Relaxed point defects in RbErS2 (R-3m)

Each is one defect in a periodic cell, named by the atoms that it adds and removes. Nearby atoms may have rearranged, and its site needn't be the most stable one. Unless it was free, the lattice is the bulk crystal's, which may come from another functional.

S in place of one Er atom (Er11Rb12S25, charge -3), relaxed in r2SCAN:
48
Lattice="-8.0359 2.3198 -7.6455 -2.009 -8.1192 -7.6455 -10.0449 1.1599 7.6455" pbc="T T T"
Er -10.01 -3.445 -11.457
S -9.994 -5.77 -9.978
S -6.005 -5.776 -10.027
S -11.97 -2.294 -9.981
S -7.998 -2.32 -10.026
Rb -16.037 -4.619 -7.678
Rb -11.951 -4.601 -7.594
Rb -4.16 -4.601 -7.563
Rb -6.061 -1.311 -7.563
Rb -13.926 -1.078 -7.596
Rb -9.96 -1.038 -7.648
Rb -8.05 -4.65 -7.543
S -7.777 -7.033 -5.356
S -9.983 -3.233 -5.35
S -18.047 -3.465 -5.291
S -14.006 -3.481 -5.315
S -3.939 -6.943 -5.248
S -6.007 -3.47 -5.199
S -11.987 0.036 -5.225
S -7.984 0.054 -5.249
S -11.286 -6.589 -4.376
Er -13.86 -5.759 -3.807
Er -6.083 -5.797 -3.763
Er -11.97 -2.362 -3.811
Er -8.061 -2.374 -3.763
Er -16.05 -2.315 -3.847
Er -3.975 -2.294 -3.81
Er -9.997 1.185 -3.809
Er -5.978 1.165 -3.811
Er -14.062 1.256 -3.808
S -14.097 -1.177 -2.488
S -1.958 -1.131 -2.385
S -10.008 -1.104 -2.303
S -5.963 -1.104 -2.33
S -11.984 2.32 -2.303
S -7.826 -4.522 -2.23
S -12.254 -4.379 -2.132
S -15.948 2.009 -2.125
Rb -12.368 -0.19 -0.215
Rb -11.925 -6.888 -0.086
Rb -10.004 -3.473 -0.037
Rb -3.865 0.005 -0.004
Rb -7.977 0.09 0.075
S -10.618 0.882 1.841
S -8.014 -2.274 2.33
S -12.051 -2.343 2.383
S -14.085 1.166 2.385
Er -9.924 -1.024 3.827

S in place of one Er atom (Er11Rb12S25, charge -5), relaxed in r2SCAN:
48
Lattice="-8.0359 2.3198 -7.6455 -2.009 -8.1192 -7.6455 -10.0449 1.1599 7.6455" pbc="T T T"
Er -9.992 -3.404 -11.454
S -10.072 -5.76 -9.951
S -6.11 -5.776 -10.002
S -8.034 -2.332 -10.013
S -11.938 -2.244 -9.95
Rb -16.057 -4.632 -7.665
Rb -9.928 -0.997 -7.669
Rb -4.178 -4.684 -7.602
Rb -13.955 -1.055 -7.584
Rb -8.136 -4.651 -7.52
Rb -12.004 -4.588 -7.543
Rb -6.142 -1.54 -7.483
S -7.257 -6.939 -5.63
S -18.077 -3.475 -5.283
S -14.096 -3.408 -5.33
S -10.022 -3.19 -5.346
S -3.832 -6.961 -5.232
S -8.045 0.04 -5.213
S -12.053 0.057 -5.216
S -5.994 -3.466 -5.132
Er -14.065 -5.732 -3.901
Er -14.263 1.538 -3.875
Er -6.001 -5.782 -3.767
Er -16.097 -2.256 -3.814
Er -12.062 -2.348 -3.816
Er -3.952 -2.278 -3.819
Er -10.076 1.189 -3.803
Er -6.07 1.182 -3.769
Er -8.094 -2.382 -3.731
S -14.121 -1.174 -2.475
S -1.91 -1.095 -2.448
S -12.281 -4.523 -2.296
S -10.069 -1.117 -2.284
S -5.999 -1.103 -2.304
S -12.031 2.373 -2.316
S -7.826 -4.523 -2.221
S -16.032 1.798 -1.803
Rb -12.443 -0.087 -0.171
Rb -11.942 -6.897 -0.072
Rb -10.084 -3.511 -0.066
Rb -3.718 -0.135 -0.134
Rb -8.052 0.129 0.151
S -10.763 1.133 1.957
S -8.058 -2.388 2.292
S -12.095 -2.323 2.335
S -14.248 1.17 2.398
S -7.992 0.969 3.182
Er -9.763 -0.759 3.744

S in place of one Er atom (Er11Rb12S25, charge -2, atomic moments summing to 0.7 μB), loosely relaxed in r2SCAN:
48
Lattice="-8.0359 2.3198 -7.6455 -2.009 -8.1192 -7.6455 -10.0449 1.1599 7.6455" pbc="T T T"
Er -10.021 -3.461 -11.474
S -9.999 -5.776 -9.997
S -6.018 -5.775 -10.016
S -11.981 -2.295 -10.02
S -8.008 -2.329 -10.016
Rb -16.047 -4.594 -7.694
Rb -11.97 -4.552 -7.648
Rb -4.113 -4.596 -7.583
Rb -6.036 -1.27 -7.582
Rb -13.939 -1.09 -7.621
Rb -9.979 -1.066 -7.645
Rb -8.071 -4.662 -7.545
S -7.833 -7.043 -5.349
S -3.956 -6.94 -5.264
S -18.039 -3.458 -5.289
S -14.022 -3.494 -5.298
S -6.009 -3.472 -5.25
S -10.014 -3.269 -5.348
S -7.986 0.041 -5.263
S -11.994 0.033 -5.246
S -11.281 -6.526 -4.006
Er -13.993 -5.772 -3.769
Er -6.101 -5.791 -3.789
Er -8.063 -2.392 -3.789
Er -16.035 -2.302 -3.843
Er -11.969 -2.333 -3.848
Er -4.001 -2.31 -3.825
Er -14.028 1.236 -3.849
Er -9.994 1.187 -3.822
Er -5.995 1.167 -3.829
S -14.062 -1.161 -2.444
S -2.002 -1.159 -2.378
S -5.969 -1.112 -2.372
S -7.841 -4.53 -2.254
S -10.009 -1.113 -2.328
S -11.994 2.324 -2.327
S -12.237 -4.443 -2.191
S -15.99 2.058 -2.189
Rb -12.227 -0.101 -0.143
Rb -11.973 -6.914 -0.039
Rb -9.991 -3.484 -0.048
Rb -7.918 0.026 -0.001
Rb -3.9 0.006 0
S -10.343 0.988 1.979
S -8.026 -2.281 2.349
S -12.03 -2.323 2.37
S -14.051 1.181 2.368
Er -9.984 -1.119 3.876

S in place of one Er atom (Er11Rb12S25, charge -4, atomic moments summing to 0.7 μB), loosely relaxed in r2SCAN:
48
Lattice="-8.0359 2.3198 -7.6455 -2.009 -8.1192 -7.6455 -10.0449 1.1599 7.6455" pbc="T T T"
Er -10.016 -3.416 -11.473
S -10.059 -5.761 -9.98
S -6.079 -5.759 -10.036
S -11.973 -2.264 -9.987
S -8.041 -2.309 -10.048
Rb -16.089 -4.612 -7.698
Rb -9.956 -1.014 -7.676
Rb -12.026 -4.573 -7.592
Rb -8.095 -4.616 -7.587
Rb -4.141 -4.638 -7.626
Rb -6.114 -1.512 -7.461
S -7.496 -6.983 -5.604
S -10.014 -3.23 -5.368
S -3.908 -6.942 -5.26
S -18.079 -3.459 -5.302
S -14.092 -3.415 -5.345
S -6.006 -3.489 -5.162
S -8.035 0.049 -5.242
S -12.042 0.054 -5.238
Er -14.016 -5.735 -3.906
Er -6.069 -5.801 -3.796
Er -8.097 -2.377 -3.752
Er -16.085 -2.259 -3.838
Er -12.028 -2.35 -3.839
Er -3.972 -2.285 -3.819
Er -10.065 1.192 -3.82
Er -6.048 1.182 -3.802
Er -14.209 1.407 -3.842
S -14.097 -1.145 -2.481
S -1.94 -1.097 -2.436
S -12.275 -4.507 -2.306
S -10.053 -1.102 -2.304
S -5.996 -1.094 -2.333
S -12.05 2.352 -2.328
S -7.825 -4.513 -2.236
S -16.086 1.753 -1.839
Rb -11.972 -6.876 -0.079
Rb -10.067 -3.493 -0.086
Rb -12.345 -0.082 -0.136
Rb -3.764 -0.069 -0.11
Rb -5.918 -3.362 0.038
Rb -8.028 0.175 0.196
S -10.561 1.114 2.006
S -12.075 -2.312 2.338
S -8.053 -2.338 2.288
S -14.184 1.173 2.369
Er -9.862 -0.884 3.768
S -7.991 0.965 3.773

Rb in place of one S atom (Er12Rb13S23, charge +1), relaxed in r2SCAN:
48
Lattice="-8.0359 2.3198 -7.6455 -2.009 -8.1192 -7.6455 -10.0449 1.1599 7.6455" pbc="T T T"
S -11.939 -4.697 -12.814
Er -10.02 -3.108 -11.754
S -6.093 -5.845 -10.029
S -11.958 -2.369 -10.044
S -8.119 -2.356 -10.033
Rb -10.151 -5.838 -9.798
Rb -4.038 -4.67 -7.68
Rb -16.067 -4.606 -7.701
Rb -10.01 -1.151 -7.677
Rb -6.064 -1.164 -7.677
Rb -7.842 -4.528 -7.458
Rb -12.276 -4.508 -7.443
S -12.254 -0.117 -5.427
S -8.022 -6.975 -5.316
S -10.052 -3.463 -5.316
S -18.16 -3.529 -5.229
S -14.13 -3.477 -5.225
S -5.975 -3.455 -5.246
S -8.027 0.13 -5.163
Er -10.391 0.963 -4.138
Er -5.696 0.998 -4.094
Er -14.004 -5.802 -3.803
Er -10.014 -5.781 -3.843
Er -6.015 -5.802 -3.829
Er -12.1 -2.374 -3.796
Er -16.102 -2.338 -3.768
Er -8.03 -2.309 -3.829
Er -3.986 -2.3 -3.797
Er -14.128 1.152 -3.8
S -8.002 -4.619 -2.395
S -10.028 -1.091 -2.447
S -6.021 -1.063 -2.401
S -1.986 -1.144 -2.36
S -11.986 2.304 -2.441
S -12.035 -4.638 -2.334
S -14.086 -1.168 -2.325
S -16.066 2.337 -2.338
Rb -10.008 -3.492 -0.056
Rb -6.088 -3.516 -0.083
Rb -11.971 0.052 -0.128
Rb -3.997 0.03 -0.035
Rb -8.031 -0.257 0.198
S -12.028 -2.145 2.205
S -13.898 1.095 2.215
S -8.063 -2.377 2.424
S -10.012 1.178 2.367
Er -10.019 -1.105 3.839
Rb -10.047 1.16 7.632

Rb in place of one S atom (Er12Rb13S23, charge +3), relaxed in r2SCAN:
48
Lattice="-8.0359 2.3198 -7.6455 -2.009 -8.1192 -7.6455 -10.0449 1.1599 7.6455" pbc="T T T"
Rb -10.04 -5.796 -15.264
S -11.95 -4.692 -12.785
Er -10.027 -3.097 -11.755
S -6.149 -5.865 -9.997
S -11.949 -2.378 -10.017
S -8.156 -2.392 -9.996
Rb -10.075 -5.8 -9.806
Rb -16.067 -4.616 -7.667
Rb -4.047 -4.665 -7.646
Rb -6.064 -1.174 -7.644
Rb -10.02 -1.144 -7.635
Rb -12.253 -4.514 -7.411
Rb -7.851 -4.535 -7.402
S -12.264 -0.121 -5.389
S -8.014 -6.977 -5.251
S -10.049 -3.453 -5.25
S -18.172 -3.533 -5.152
S -14.138 -3.496 -5.179
S -5.966 -3.445 -5.189
S -8.031 0.116 -5.14
Er -10.397 0.956 -4.125
Er -5.691 0.983 -4.104
Er -13.989 -5.814 -3.757
Er -10.004 -5.777 -3.799
Er -6.006 -5.808 -3.788
Er -12.119 -2.378 -3.764
Er -8.031 -2.297 -3.789
Er -14.145 1.134 -3.764
Er -16.118 -2.343 -3.738
Er -3.995 -2.305 -3.746
S -8.01 -4.624 -2.359
S -10.028 -1.049 -2.4
S -6.025 -1.043 -2.369
S -11.947 2.28 -2.398
S -12.039 -4.639 -2.323
S -14.094 -1.177 -2.316
S -1.997 -1.152 -2.316
S -16.065 2.331 -2.323
Rb -11.998 0.034 -0.094
Rb -10.022 -3.485 -0.022
Rb -6.097 -3.521 -0.041
Rb -3.992 0.015 0.011
Rb -8.026 -0.23 0.231
S -12.041 -2.113 2.262
S -13.88 1.071 2.264
S -10.007 1.182 2.393
S -8.087 -2.373 2.465
Er -10.022 -1.087 3.888

Rb in place of one S atom (Er12Rb13S23, charge +2, atomic moments summing to 0.7 μB), relaxed in r2SCAN:
48
Lattice="-8.0359 2.3198 -7.6455 -2.009 -8.1192 -7.6455 -10.0449 1.1599 7.6455" pbc="T T T"
S -11.944 -4.697 -12.83
Er -10.021 -3.121 -11.765
S -11.954 -2.373 -10.053
S -6.103 -5.855 -10.037
S -8.131 -2.358 -10.041
Rb -10.161 -5.844 -9.79
Rb -4.038 -4.665 -7.677
Rb -16.063 -4.61 -7.7
Rb -10.016 -1.155 -7.675
Rb -6.058 -1.167 -7.677
Rb -7.843 -4.529 -7.465
Rb -12.27 -4.5 -7.443
S -12.259 -0.116 -5.422
S -8.016 -6.97 -5.296
S -10.045 -3.461 -5.298
S -18.157 -3.524 -5.217
S -14.128 -3.484 -5.213
S -5.976 -3.451 -5.235
S -8.028 0.124 -5.18
Er -10.386 0.962 -4.157
Er -5.706 1.004 -4.109
Er -13.99 -5.812 -3.796
Er -10.016 -5.783 -3.843
Er -6.004 -5.809 -3.829
Er -12.097 -2.372 -3.797
Er -16.107 -2.339 -3.77
Er -8.034 -2.297 -3.829
Er -3.994 -2.305 -3.789
Er -14.132 1.149 -3.798
S -8.006 -4.623 -2.405
S -1.996 -1.154 -2.354
S -10.028 -1.066 -2.439
S -6.023 -1.055 -2.41
S -11.966 2.289 -2.44
S -12.034 -4.634 -2.349
S -14.082 -1.171 -2.344
S -16.059 2.336 -2.348
Rb -10.012 -3.487 -0.056
Rb -6.091 -3.517 -0.082
Rb -11.984 0.044 -0.122
Rb -12.046 -6.954 -0.016
Rb -4.001 0.025 -0.033
Rb -8.02 -0.252 0.199
S -12.03 -2.135 2.23
S -13.894 1.09 2.236
S -8.072 -2.373 2.429
S -10.008 1.183 2.351
Er -10.016 -1.086 3.846

Rb in place of one Er atom (Er11Rb13S24, charge -2), relaxed in r2SCAN:
48
Lattice="-8.0359 2.3198 -7.6455 -2.009 -8.1192 -7.6455 -10.0449 1.1599 7.6455" pbc="T T T"
Er -10.042 -3.49 -11.472
S -10.042 -5.805 -9.991
S -6.075 -5.783 -10.029
S -8.048 -2.373 -10.034
S -11.994 -2.314 -10.009
Rb -16.09 -4.64 -7.7
Rb -9.996 -1.034 -7.694
Rb -8.075 -4.665 -7.591
Rb -12.031 -4.641 -7.599
Rb -4.151 -4.619 -7.601
Rb -6.072 -1.288 -7.604
Rb -13.917 -1.08 -7.592
S -7.743 -7.106 -5.399
S -10.022 -3.162 -5.4
S -3.969 -6.976 -5.267
S -18.076 -3.478 -5.305
S -14.076 -3.476 -5.322
S -8.02 0.048 -5.262
S -6.031 -3.483 -5.241
S -12.026 0.019 -5.237
Er -14.062 -5.793 -3.854
Rb -10.04 -5.801 -3.828
Er -6.029 -5.811 -3.796
Er -16.074 -2.324 -3.844
Er -12.043 -2.332 -3.828
Er -8.047 -2.322 -3.795
Er -4.015 -2.318 -3.827
Er -14.07 1.171 -3.825
Er -10.039 1.162 -3.805
Er -6.025 1.165 -3.827
S -14.087 -1.178 -2.415
S -1.999 -1.16 -2.41
S -5.995 -1.114 -2.362
S -12.341 -4.497 -2.257
S -10.04 -1.142 -2.326
S -16.09 2.001 -2.251
S -12.036 2.311 -2.327
S -7.75 -4.479 -2.224
Rb -12.011 -6.936 -0.059
Rb -10.053 -3.501 -0.056
Rb -12.197 -0.086 -0.06
Rb -3.88 -0.024 -0.053
Rb -8.025 0.018 0.05
S -10.329 0.996 2.22
S -8.036 -2.341 2.32
S -12.083 -2.369 2.357
S -14.118 1.154 2.351
Er -10.028 -1.163 3.791

Rb in place of one Er atom (Er11Rb13S24, charge -1, atomic moments summing to 0.6 μB), relaxed in r2SCAN:
48
Lattice="-8.0359 2.3198 -7.6455 -2.009 -8.1192 -7.6455 -10.0449 1.1599 7.6455" pbc="T T T"
Er -10.03 -3.497 -11.473
S -10.044 -5.799 -9.986
S -6.073 -5.784 -10.024
S -8.043 -2.371 -10.02
S -11.993 -2.314 -10.009
Rb -16.081 -4.643 -7.688
Rb -9.997 -1.048 -7.706
Rb -8.069 -4.662 -7.602
Rb -12.041 -4.638 -7.609
Rb -4.139 -4.625 -7.595
Rb -6.071 -1.275 -7.593
Rb -13.933 -1.088 -7.592
S -7.75 -7.111 -5.375
S -10.029 -3.159 -5.372
S -3.968 -6.976 -5.272
S -18.077 -3.483 -5.312
S -14.075 -3.471 -5.315
S -12.01 0.02 -5.259
S -8.025 0.048 -5.274
S -6.033 -3.488 -5.245
Er -14.097 -5.79 -3.853
Er -16.086 -2.33 -3.852
Rb -10.042 -5.8 -3.827
Er -5.991 -5.814 -3.798
Er -12.063 -2.306 -3.825
Er -8.023 -2.284 -3.798
Er -4.015 -2.32 -3.826
Er -14.049 1.144 -3.826
Er -10.028 1.167 -3.799
Er -6.035 1.175 -3.825
S -14.103 -1.183 -2.395
S -1.998 -1.154 -2.405
S -5.986 -1.114 -2.359
S -12.335 -4.492 -2.279
S -7.758 -4.481 -2.255
S -10.044 -1.146 -2.337
S -16.084 1.997 -2.282
S -12.037 2.308 -2.334
Rb -12.18 -0.077 -0.06
Rb -3.892 -0.018 -0.058
Rb -12.017 -6.94 -0.049
Rb -10.05 -3.492 -0.041
Rb -8.028 0.011 0.035
S -10.319 0.998 2.249
S -8.032 -2.335 2.332
S -12.092 -2.369 2.352
S -14.121 1.15 2.354
Er -10.056 -1.201 3.793

Er in place of one S atom (Er13Rb12S23, charge +1, atomic moments summing to 1.5 μB), loosely relaxed in r2SCAN:
48
Lattice="-8.0359 2.3198 -7.6455 -2.009 -8.1192 -7.6455 -10.0449 1.1599 7.6455" pbc="T T T"
Er -10.106 -3.411 -12.176
S -11.862 -2.516 -10.081
S -6.098 -5.79 -9.986
S -8.175 -2.47 -10.05
Er -9.986 -4.364 -9.451
Rb -16.07 -4.68 -7.673
Rb -14.03 -1.202 -7.64
Rb -6.046 -1.193 -7.625
Rb -10.039 -1.095 -7.571
Rb -12.377 -4.704 -7.352
Rb -7.702 -4.712 -7.339
S -4.159 -6.994 -5.518
S -18.025 -3.532 -5.391
S -10.043 -3.508 -5.295
S -12.066 -0.007 -5.276
S -8.022 0.007 -5.254
S -8.042 -7.003 -5.219
S -14.101 -3.469 -5.185
S -5.953 -3.479 -5.186
Er -10.05 1.178 -3.895
Er -6.006 -5.859 -3.825
Er -10.04 -5.817 -3.797
Er -16.094 -2.34 -3.815
Er -12.032 -2.304 -3.796
Er -8.031 -2.331 -3.803
Er -3.996 -2.291 -3.81
Er -14.06 1.132 -3.807
Er -6.005 1.117 -3.843
Er -14.089 -5.806 -3.75
S -7.993 -4.665 -2.368
S -12.046 -4.631 -2.351
S -14.083 -1.164 -2.363
S -6.032 -1.192 -2.372
S -10.019 -1.12 -2.389
S -16.074 2.273 -2.359
S -11.981 2.327 -2.369
S -2.011 -1.199 -2.343
Rb -14.077 -3.427 -0.083
Rb -9.975 -3.432 -0.071
Rb -12.045 0.072 -0.065
Rb -18.074 3.42 -0.065
Rb -4.138 -0.066 -0.044
Rb -8.049 -0.024 0.043
S -12.062 -2.119 2.224
S -8.044 -2.346 2.407
S -10.068 1.14 2.446
S -14.047 1.164 2.383
Er -10.049 -1.166 3.827

Er in place of one S atom (Er13Rb12S23, charge +3, atomic moments summing to 1.5 μB), loosely relaxed in r2SCAN:
48
Lattice="-8.0359 2.3198 -7.6455 -2.009 -8.1192 -7.6455 -10.0449 1.1599 7.6455" pbc="T T T"
S -11.828 -4.767 -12.669
Er -9.731 -3.141 -11.816
Er -11.555 -4.94 -10.058
S -11.93 -2.414 -10.071
S -6.069 -5.831 -9.978
S -8.023 -2.287 -10.035
Rb -16.023 -4.655 -7.666
Rb -3.999 -4.682 -7.652
Rb -9.988 -1.216 -7.693
Rb -8.021 -4.617 -7.643
Rb -12.187 -4.503 -7.148
S -12.207 -0.168 -5.41
S -8.014 -6.998 -5.307
S -18.002 -3.526 -5.295
S -5.963 -3.494 -5.295
S -7.939 -0.051 -5.31
S -14.122 -3.496 -5.166
S -10.008 -3.482 -5.227
Er -10.164 0.717 -4.189
Er -6.156 -5.741 -3.96
Er -14.118 1.084 -3.874
Er -5.889 1.092 -3.893
Er -10.029 -5.813 -3.801
Er -16.05 -2.322 -3.763
Er -7.976 -2.34 -3.825
Er -3.974 -2.265 -3.841
Er -14.042 -5.815 -3.73
Er -12.092 -2.411 -3.744
S -7.979 -4.674 -2.401
S -10.018 -1.189 -2.407
S -5.976 -1.153 -2.385
S -15.998 2.31 -2.369
S -11.92 2.27 -2.439
S -12.019 -4.68 -2.314
S -14.038 -1.155 -2.341
S -1.99 -1.191 -2.349
Rb -9.964 -3.477 -0.057
Rb -12.002 0.068 -0.062
Rb -6.092 -3.533 -0.05
Rb -16.016 -0.024 -0.025
Rb -8.016 -0.042 0.005
Rb -3.968 -0.016 -0.001
Rb -18.023 3.434 -0.005
S -12.008 -2.107 2.232
S -8.046 -2.341 2.371
S -14.01 1.17 2.363
S -10.02 1.184 2.395
Er -9.97 -1.075 3.837

Er in place of one S atom (Er13Rb12S23, charge +5), loosely relaxed in r2SCAN:
48
Lattice="-8.0359 2.3198 -7.6455 -2.009 -8.1192 -7.6455 -10.0449 1.1599 7.6455" pbc="T T T"
S -11.742 -4.772 -12.623
Er -9.692 -3.016 -11.941
Er -11.529 -4.853 -10.147
S -6.102 -5.848 -9.964
S -11.919 -2.439 -10.041
S -8.135 -2.392 -10.011
Rb -16.017 -4.626 -7.654
Rb -9.983 -1.184 -7.655
Rb -7.943 -4.6 -7.523
Rb -12.193 -4.508 -7.132
S -12.26 -0.189 -5.419
S -7.992 -7.009 -5.262
S -18.029 -3.523 -5.27
S -5.94 -3.465 -5.25
S -10.009 -3.451 -5.207
S -7.971 0.037 -5.224
S -14.121 -3.498 -5.132
Er -10.282 0.69 -4.239
Er -5.761 1.052 -3.988
Er -6.211 -5.683 -3.919
Er -14.19 1.064 -3.857
Er -10.03 -5.788 -3.777
Er -7.983 -2.302 -3.801
Er -3.963 -2.217 -3.832
Er -14.015 -5.814 -3.701
Er -16.053 -2.352 -3.72
Er -12.107 -2.422 -3.717
S -7.988 -4.638 -2.375
S -10.007 -1.07 -2.392
S -5.974 -1.103 -2.387
S -11.789 2.332 -2.393
S -12.019 -4.668 -2.29
S -2.001 -1.192 -2.315
S -14.049 -1.14 -2.324
S -15.995 2.314 -2.344
Rb -9.96 -3.445 -0.078
Rb -12.005 0.11 -0.081
Rb -14.056 -3.498 -0.009
Rb -6.124 -3.537 -0.036
Rb -16.067 -0.015 -0.011
Rb -3.971 -0.014 0.002
Rb -18.015 3.438 -0.014
Rb -8.005 -0.116 0.114
S -11.992 -2.022 2.198
S -13.937 1.141 2.319
S -8.096 -2.363 2.436
S -10.003 1.187 2.423
Er -9.988 -1.03 3.891

Er in place of one S atom (Er13Rb12S23, charge -1, atomic moments summing to 1.7 μB), loosely relaxed in r2SCAN:
48
Lattice="-8.0359 2.3198 -7.6455 -2.009 -8.1192 -7.6455 -10.0449 1.1599 7.6455" pbc="T T T"
S -11.906 -4.729 -12.77
Er -9.801 -3.21 -11.761
S -11.925 -2.402 -10.088
S -6.074 -5.793 -9.987
S -7.987 -2.252 -10.046
Er -11.302 -5.102 -9.921
Rb -16.01 -4.698 -7.664
Rb -10.011 -1.267 -7.709
Rb -4.013 -4.691 -7.638
Rb -8.018 -4.604 -7.631
Rb -12.262 -4.447 -7.215
S -12.178 -0.178 -5.457
S -17.953 -3.468 -5.353
S -7.972 -0.149 -5.383
S -8.013 -6.985 -5.301
S -5.979 -3.51 -5.294
S -14.125 -3.47 -5.156
S -10.029 -3.495 -5.239
Er -10.133 0.821 -4.157
Er -6.004 -5.819 -3.857
Er -14.003 1.14 -3.854
Er -14.116 -5.822 -3.754
Er -10.006 -5.818 -3.821
Er -12.068 -2.383 -3.761
Er -7.97 -2.373 -3.847
Er -16.044 -2.282 -3.789
Er -4.004 -2.333 -3.832
Er -6.079 1.176 -3.825
S -11.932 2.258 -2.473
S -7.979 -4.699 -2.376
S -10.007 -1.198 -2.414
S -6.011 -1.168 -2.354
S -16.008 2.304 -2.354
S -12.03 -4.674 -2.313
S -14.015 -1.157 -2.315
S -1.994 -1.173 -2.347
Rb -6.091 -3.526 -0.058
Rb -11.964 0.111 -0.065
Rb -9.97 -3.455 -0.047
Rb -15.992 -0.04 -0.012
Rb -8.033 -0.004 -0.005
Rb -3.999 0 0
Rb -18.029 3.425 0.013
S -12.017 -2.13 2.193
S -8.011 -2.306 2.37
S -14.063 1.167 2.371
S -10.055 1.198 2.417
Er -9.987 -1.096 3.818

Er in place of one S atom (Er13Rb12S23, charge -3), relaxed in r2SCAN:
48
Lattice="-8.0359 2.3198 -7.6455 -2.009 -8.1192 -7.6455 -10.0449 1.1599 7.6455" pbc="T T T"
Er -10.028 -3.623 -11.476
S -5.993 -5.789 -9.983
S -12.08 -2.295 -10.044
S -8.006 -2.291 -9.983
Er -10.042 -5.797 -9.583
Rb -16.07 -4.651 -7.672
Rb -10.072 -1.216 -7.7
Rb -12.249 -4.508 -7.553
Rb -7.825 -4.509 -7.552
S -4.08 -6.94 -5.43
S -18.029 -3.45 -5.423
S -8.05 -0.061 -5.425
S -12.078 -0.013 -5.366
S -8.048 -6.956 -5.308
S -14.095 -3.452 -5.254
S -10.049 -3.488 -5.305
S -5.993 -3.461 -5.28
Er -5.958 -5.826 -3.852
Er -8.024 -2.246 -3.852
Er -9.991 1.195 -3.912
Er -14.12 -5.789 -3.833
Er -10.044 -5.798 -3.846
Er -16.155 -2.368 -3.807
Er -12.025 -2.282 -3.838
Er -4.023 -2.324 -3.832
Er -14.016 1.168 -3.839
Er -6.134 1.245 -3.839
S -12.047 -4.631 -2.391
S -8.026 -4.631 -2.401
S -10.046 -1.174 -2.376
S -6.016 -1.19 -2.4
S -2.011 -1.159 -2.373
S -14.047 -1.148 -2.381
S -16.062 2.323 -2.392
S -12.065 2.329 -2.376
Rb -4.083 0.009 -0.054
Rb -10.056 -3.473 -0.026
Rb -6.058 -3.494 -0.034
Rb -14.017 -3.446 -0.014
Rb -16.018 0.026 -0.015
Rb -12.002 0.032 -0.04
Rb -8.028 -0.235 0.092
S -12.041 -2.307 2.322
S -14.044 1.166 2.32
S -8.028 -2.359 2.392
S -10.05 1.159 2.366
Er -10.068 -1.215 3.813
Rb -10.05 1.158 7.63

Er in place of one S atom (Er13Rb12S23, charge +2, atomic moments summing to 1 μB), loosely relaxed in r2SCAN:
48
Lattice="-8.0359 2.3198 -7.6455 -2.009 -8.1192 -7.6455 -10.0449 1.1599 7.6455" pbc="T T T"
S -11.871 -4.748 -12.733
Er -9.757 -3.189 -11.855
S -11.924 -2.437 -10.088
S -8.038 -2.288 -10.057
S -6.079 -5.817 -9.974
Er -11.393 -5.017 -9.982
Rb -16.011 -4.672 -7.668
Rb -4.009 -4.673 -7.655
Rb -10.007 -1.251 -7.706
Rb -8.021 -4.615 -7.629
Rb -12.247 -4.486 -7.163
S -12.203 -0.16 -5.407
S -8.005 -6.996 -5.29
S -17.973 -3.511 -5.336
S -5.966 -3.5 -5.286
S -7.938 -0.085 -5.347
S -10.028 -3.488 -5.227
S -14.131 -3.487 -5.141
Er -10.128 0.758 -4.215
Er -6.076 -5.783 -3.936
Er -14.088 1.107 -3.86
Er -5.975 1.135 -3.853
Er -10.018 -5.814 -3.804
Er -7.985 -2.36 -3.828
Er -16.057 -2.307 -3.76
Er -3.983 -2.275 -3.841
Er -14.076 -5.822 -3.725
Er -12.082 -2.395 -3.737
S -7.965 -4.685 -2.398
S -10.016 -1.176 -2.421
S -5.991 -1.159 -2.39
S -16.003 2.309 -2.364
S -11.88 2.274 -2.445
S -12.025 -4.679 -2.317
S -2.003 -1.198 -2.336
S -14.03 -1.144 -2.332
Rb -9.956 -3.458 -0.068
Rb -11.986 0.093 -0.054
Rb -6.086 -3.535 -0.05
Rb -16.014 -0.033 -0.022
Rb -8.018 -0.036 0.014
Rb -3.989 -0.005 -0.003
Rb -18.027 3.431 -0.005
S -12.012 -2.103 2.222
S -8.037 -2.33 2.382
S -14.049 1.187 2.385
S -10.034 1.197 2.413
Er -9.984 -1.079 3.832

Er in place of one S atom (Er13Rb12S23, charge +4, atomic moments summing to 0.5 μB), loosely relaxed in r2SCAN:
48
Lattice="-8.0359 2.3198 -7.6455 -2.009 -8.1192 -7.6455 -10.0449 1.1599 7.6455" pbc="T T T"
S -11.784 -4.77 -12.635
Er -9.687 -3.065 -11.844
Er -11.622 -4.861 -10.125
S -6.067 -5.814 -9.966
S -11.924 -2.399 -10.033
S -8.044 -2.296 -10.024
Rb -9.968 -1.202 -7.665
Rb -16.02 -4.633 -7.64
Rb -8.026 -4.621 -7.615
Rb -12.152 -4.524 -7.141
S -12.204 -0.175 -5.406
S -8.007 -7 -5.289
S -18.012 -3.497 -5.279
S -5.954 -3.47 -5.265
S -7.959 -0.017 -5.259
S -10.008 -3.47 -5.207
S -14.106 -3.497 -5.148
Er -10.217 0.677 -4.193
Er -6.213 -5.697 -3.944
Er -14.157 1.087 -3.86
Er -5.861 1.11 -3.89
Er -10.027 -5.798 -3.78
Er -7.989 -2.328 -3.803
Er -3.967 -2.211 -3.829
Er -14.04 -5.82 -3.71
Er -12.09 -2.426 -3.721
Er -16.032 -2.32 -3.748
S -7.981 -4.654 -2.371
S -10.022 -1.139 -2.384
S -5.979 -1.132 -2.384
S -11.89 2.282 -2.401
S -12.021 -4.68 -2.297
S -1.992 -1.19 -2.317
S -14.029 -1.14 -2.334
S -15.989 2.322 -2.344
Rb -9.957 -3.457 -0.059
Rb -14.047 -3.501 0
Rb -6.104 -3.524 -0.029
Rb -16.027 -0.011 -0.008
Rb -8.018 -0.021 0.03
Rb -3.97 -0.007 0.001
Rb -12.007 0.087 -0.038
Rb -18.011 3.436 0.001
S -11.986 -2.087 2.228
S -8.058 -2.329 2.396
S -14.009 1.179 2.365
S -10.01 1.198 2.421
Er -9.968 -1.035 3.871
